Relaxed surfaces of AlInO6Ga2 (P21/m)

Miller indices refer to the conventional cell with roughly a = 12.5 Å, b = 3.1 Å, c = 11.8 Å, beta = 102.8°. A slab's termination, or an adsorbate's site, needn't be the most stable one. Unless it was free, the lattice is the bulk crystal's, which may come from another functional.

A (100) slab (4 Al, 8 Ga, 4 In and 24 O atoms), relaxed in r2SCAN:
40
Lattice="3.0916 0 0 0 11.7705 0 0 0 24.7679" pbc="T T F"
O 2.319 9.602 7.11
O 2.319 1.138 7.313
O 2.319 6.769 7.281
O 2.319 3.586 7.503
In 0.773 8.2 7.469
Ga 0.773 2.343 7.695
Ga 2.319 11.207 8.037
Ga 2.319 5.241 8.327
O 0.773 11.157 9.059
O 0.773 5.29 9.361
O 0.773 2.248 9.6
O 0.773 8.183 9.596
Al 2.319 8.165 10.482
Ga 2.319 2.417 10.603
Al 0.773 5.258 11.235
In 0.773 11.086 11.202
O 2.319 4.09 11.317
O 2.319 6.594 11.335
O 2.319 9.698 11.33
O 2.319 0.833 11.597
O 0.773 5.366 13.171
O 0.773 8.272 13.438
O 0.773 11.376 13.433
Al 2.319 0.942 13.533
O 0.773 2.109 13.451
In 2.319 6.884 13.566
Ga 0.773 3.783 14.165
Al 0.773 9.805 14.286
O 2.319 3.952 15.168
O 2.319 9.787 15.172
O 2.319 0.91 15.406
O 2.319 6.813 15.709
Ga 0.773 0.959 16.441
Ga 0.773 6.763 16.731
Ga 2.319 3.856 17.073
O 0.773 2.613 17.265
In 2.319 9.77 17.299
O 0.773 5.061 17.455
O 0.773 11.201 17.487
O 0.773 8.368 17.658
